Relaxed structures: NiAl(110) on NbN(110) (rock salt structure)

The metal film is strained to fit the substrate, and the learned potential PET-MAD placed it. DFT then relaxed the substrate's upper half and the film's two nearest planes, with the rest of the film rigid.

The substrate's slab alone (36 N and 36 Nb atoms), relaxed in r2SCAN+rVV10:
72
Lattice="0 8.8062 0 -9.3404 0 0 0 0 27.0235" pbc="T T F"
N -6.227 2.194 5.5
N -3.114 2.194 5.5
N 0 2.194 5.5
N -6.227 6.598 5.5
N -3.114 6.598 5.5
N 0 6.598 5.5
Nb -6.227 0.022 5.72
Nb -3.114 0.022 5.72
Nb 0 0.022 5.72
Nb -6.227 4.425 5.72
Nb -3.114 4.425 5.72
Nb 0 4.425 5.72
Nb -7.784 1.99 6.86
Nb -4.67 1.99 6.86
Nb -1.557 1.99 6.86
Nb -7.784 6.393 6.86
Nb -4.67 6.393 6.86
Nb -1.557 6.393 6.86
N -7.784 4.137 7.06
N -4.67 4.137 7.06
N -1.557 4.137 7.06
N -7.784 8.54 7.06
N -4.67 8.54 7.06
N -1.557 8.54 7.06
Nb -6.227 0 8.599
Nb -3.113 0 8.599
Nb 0 0 8.599
N -6.227 2.201 8.599
N -3.113 2.201 8.599
N 0 2.201 8.599
Nb -6.227 4.403 8.599
Nb -3.113 4.403 8.599
Nb 0 4.403 8.599
N -6.227 6.605 8.599
N -3.113 6.605 8.599
N 0 6.605 8.599
Nb -7.779 1.915 10.034
Nb -4.67 1.942 10.049
Nb -1.563 6.346 10.034
Nb -1.562 1.931 10.054
N -7.786 4.158 10.12
N -4.672 4.171 10.149
Nb -7.78 6.386 10.061
Nb -4.668 6.382 10.062
N -1.556 8.542 10.128
N -1.558 4.156 10.176
N -7.785 8.561 10.202
N -4.667 8.575 10.198
N -9.323 2.024 11.644
N -6.236 1.955 11.656
N -3.126 2.031 11.66
N -3.098 6.415 11.664
N -0.014 6.421 11.655
N -6.229 6.482 11.662
Nb -9.276 4.224 11.848
Nb -6.265 4.209 11.799
Nb -3.127 4.222 11.895
Nb -3.03 8.628 11.867
Nb -0.082 8.628 11.863
Nb -6.234 8.637 12.002
N -1.542 4.207 13.043
Nb -1.547 1.771 13.072
Nb -7.801 2.249 13.082
Nb -4.67 2.226 13.07
Nb -7.807 6.187 13.061
Nb -4.653 6.215 13.055
Nb -1.55 6.657 13.091
N -7.819 8.605 13.116
N -4.634 8.603 13.126
N -4.686 4.221 13.415
N -7.788 4.217 13.482
N -1.552 8.617 13.531

The substrate's slab alone (36 N and 36 Nb atoms), relaxed in r2SCAN+rVV10:
72
Lattice="0 8.8062 0 -9.3404 0 0 0 0 27.0235" pbc="T T F"
N -6.227 2.194 5.5
N -3.114 2.194 5.5
N 0 2.194 5.5
N -6.227 6.598 5.5
N -3.114 6.598 5.5
N 0 6.598 5.5
Nb -6.227 0.022 5.72
Nb -3.114 0.022 5.72
Nb 0 0.022 5.72
Nb -6.227 4.425 5.72
Nb -3.114 4.425 5.72
Nb 0 4.425 5.72
Nb -7.784 1.99 6.86
Nb -4.67 1.99 6.86
Nb -1.557 1.99 6.86
Nb -7.784 6.393 6.86
Nb -4.67 6.393 6.86
Nb -1.557 6.393 6.86
N -7.784 4.137 7.06
N -4.67 4.137 7.06
N -1.557 4.137 7.06
N -7.784 8.54 7.06
N -4.67 8.54 7.06
N -1.557 8.54 7.06
Nb -6.227 0 8.599
Nb -3.113 0 8.599
Nb 0 0 8.599
N -6.227 2.201 8.599
N -3.113 2.201 8.599
N 0 2.201 8.599
Nb -6.227 4.403 8.599
Nb -3.113 4.403 8.599
Nb 0 4.403 8.599
N -6.227 6.605 8.599
N -3.113 6.605 8.599
N 0 6.605 8.599
Nb -7.784 1.932 10.034
Nb -4.67 1.932 10.034
Nb -1.557 1.932 10.034
Nb -7.784 6.335 10.034
Nb -4.669 6.335 10.034
Nb -1.557 6.336 10.034
N -7.784 4.142 10.181
N -4.67 4.142 10.181
N -1.557 4.143 10.181
N -7.784 8.545 10.181
N -4.67 8.545 10.181
N -1.557 8.546 10.181
N -6.227 1.946 11.645
N -3.113 1.945 11.646
N 0 1.946 11.645
N -6.227 6.349 11.645
N -3.113 6.348 11.646
N 0 6.349 11.645
Nb -6.227 4.166 11.902
Nb -3.114 4.166 11.902
Nb 0 4.166 11.902
Nb -6.227 8.569 11.903
Nb -3.114 8.569 11.902
Nb 0 8.569 11.902
Nb -7.784 2.087 13.03
Nb -4.67 2.087 13.03
Nb -1.557 2.087 13.03
Nb -7.784 6.49 13.03
Nb -4.67 6.49 13.03
Nb -1.557 6.49 13.03
N -7.784 4.3 13.287
N -4.67 4.3 13.287
N -1.557 4.3 13.287
N -7.784 8.703 13.287
N -4.67 8.703 13.287
N -1.557 8.703 13.287

The strained film alone (28 Al and 28 Ni atoms), relaxed in r2SCAN+rVV10:
56
Lattice="0 8.8062 0 -9.3404 0 0 0 0 27.0235" pbc="T T F"
Al -2.709 0.874 15.425
Al -0.041 2.132 15.425
Al -6.712 3.39 15.425
Al -4.044 4.648 15.425
Al -1.375 5.906 15.425
Al -8.047 7.165 15.425
Al -5.378 8.422 15.425
Ni -7.38 0.874 15.64
Ni -4.711 2.132 15.64
Ni -2.042 3.39 15.64
Ni -8.714 4.648 15.64
Ni -6.045 5.906 15.64
Ni -3.377 7.164 15.64
Ni -0.708 8.422 15.64
Al -8.714 0.245 17.503
Ni -4.044 0.245 17.53
Al -6.045 1.503 17.503
Ni -1.375 1.503 17.53
Ni -8.047 2.761 17.53
Al -3.377 2.761 17.503
Ni -5.378 4.019 17.53
Al -0.708 4.019 17.503
Al -7.379 5.277 17.503
Ni -2.709 5.277 17.53
Al -4.711 6.535 17.503
Ni -0.041 6.535 17.53
Ni -6.712 7.793 17.53
Al -2.042 7.793 17.503
Ni -7.379 0.874 19.492
Al -2.709 0.874 19.492
Ni -4.711 2.132 19.492
Al -0.04 2.132 19.492
Al -6.712 3.39 19.492
Ni -2.042 3.39 19.492
Ni -8.714 4.648 19.492
Al -4.043 4.648 19.492
Ni -6.045 5.906 19.492
Al -1.375 5.906 19.492
Al -8.046 7.164 19.492
Ni -3.376 7.164 19.492
Al -5.378 8.422 19.492
Ni -0.708 8.422 19.492
Al -8.714 0.245 21.512
Ni -4.043 0.244 21.512
Al -6.045 1.503 21.512
Ni -1.375 1.503 21.512
Ni -8.046 2.761 21.512
Al -3.376 2.761 21.512
Ni -5.378 4.019 21.512
Al -0.708 4.019 21.512
Al -7.379 5.277 21.512
Ni -2.709 5.277 21.512
Al -4.711 6.535 21.512
Ni -0.04 6.535 21.512
Ni -6.712 7.793 21.512
Al -2.042 7.793 21.512
